Relaxed point defects in Zr2GaC (P63/mmc)

Each is one defect in a periodic cell, named by the atoms that it adds and removes. Nearby atoms may have rearranged, and its site needn't be the most stable one. Unless it was free, the lattice is the bulk crystal's, which may come from another functional.

H in place of one C atom (C17Ga18HZr36), relaxed in r2SCAN:
72
Lattice="-9.997 0 0 4.9985 -8.6577 0 0 0 14.1505" pbc="T T T"
C -3.335 -5.776 0
C 0 -5.772 0.007
C 3.335 -5.776 0
C -1.664 -2.882 0
C 1.664 -2.882 0
C -6.669 0 0
C -3.328 0 0
H 0 0 0
Zr -3.273 -7.662 1.302
Zr 0 -7.701 1.262
Zr 3.273 -7.662 1.302
Zr -4.998 -4.818 1.258
Zr -1.671 -4.807 1.262
Zr 1.671 -4.807 1.262
Zr 0 -1.992 1.302
Zr -6.672 -1.92 1.258
Zr -3.325 -1.92 1.258
Ga -1.714 -6.761 3.538
Ga 1.714 -6.761 3.538
Ga -4.998 -6.736 3.541
Ga -6.644 -3.836 3.532
Ga -3.353 -3.836 3.532
Ga 0 -3.793 3.538
Ga -8.333 -0.961 3.541
Ga -4.998 -0.986 3.532
Ga -1.664 -0.961 3.541
Zr -3.334 -7.696 5.813
Zr 0 -7.698 5.803
Zr 3.334 -7.696 5.813
Zr -4.998 -4.807 5.818
Zr -1.668 -4.809 5.803
Zr 1.668 -4.809 5.803
Zr -6.663 -1.925 5.818
Zr -3.334 -1.925 5.818
Zr 0 -1.922 5.813
C -3.331 -5.77 7.075
C 0 -5.772 7.062
C 3.331 -5.77 7.075
C -4.998 -2.886 7.088
C -1.667 -2.887 7.075
C 1.667 -2.887 7.075
C -6.663 0 7.075
C -3.334 0 7.075
C 0 0 7.075
Zr -4.998 -6.735 8.337
Zr -1.664 -6.732 8.332
Zr 1.664 -6.732 8.332
Zr 0 -3.85 8.332
Zr -6.667 -3.849 8.347
Zr -3.33 -3.849 8.347
Zr -8.332 -0.961 8.337
Zr -4.998 -0.96 8.347
Zr -1.665 -0.961 8.337
Ga -3.334 -7.697 10.61
Ga 0 -7.672 10.618
Ga 3.334 -7.697 10.61
Ga -4.998 -4.865 10.613
Ga -1.646 -4.822 10.618
Ga 1.646 -4.822 10.618
Ga -6.713 -1.896 10.613
Ga -3.284 -1.896 10.613
Ga 0 -1.922 10.61
Zr -4.998 -6.666 12.848
Zr -8.272 -0.996 12.848
Zr -1.725 -0.996 12.848
Zr -1.673 -6.738 12.893
Zr 1.673 -6.738 12.893
Zr -6.669 -3.85 12.888
Zr -3.328 -3.85 12.888
Zr 0 -3.839 12.893
Zr -4.998 -0.957 12.888
C -4.998 -2.886 14.144
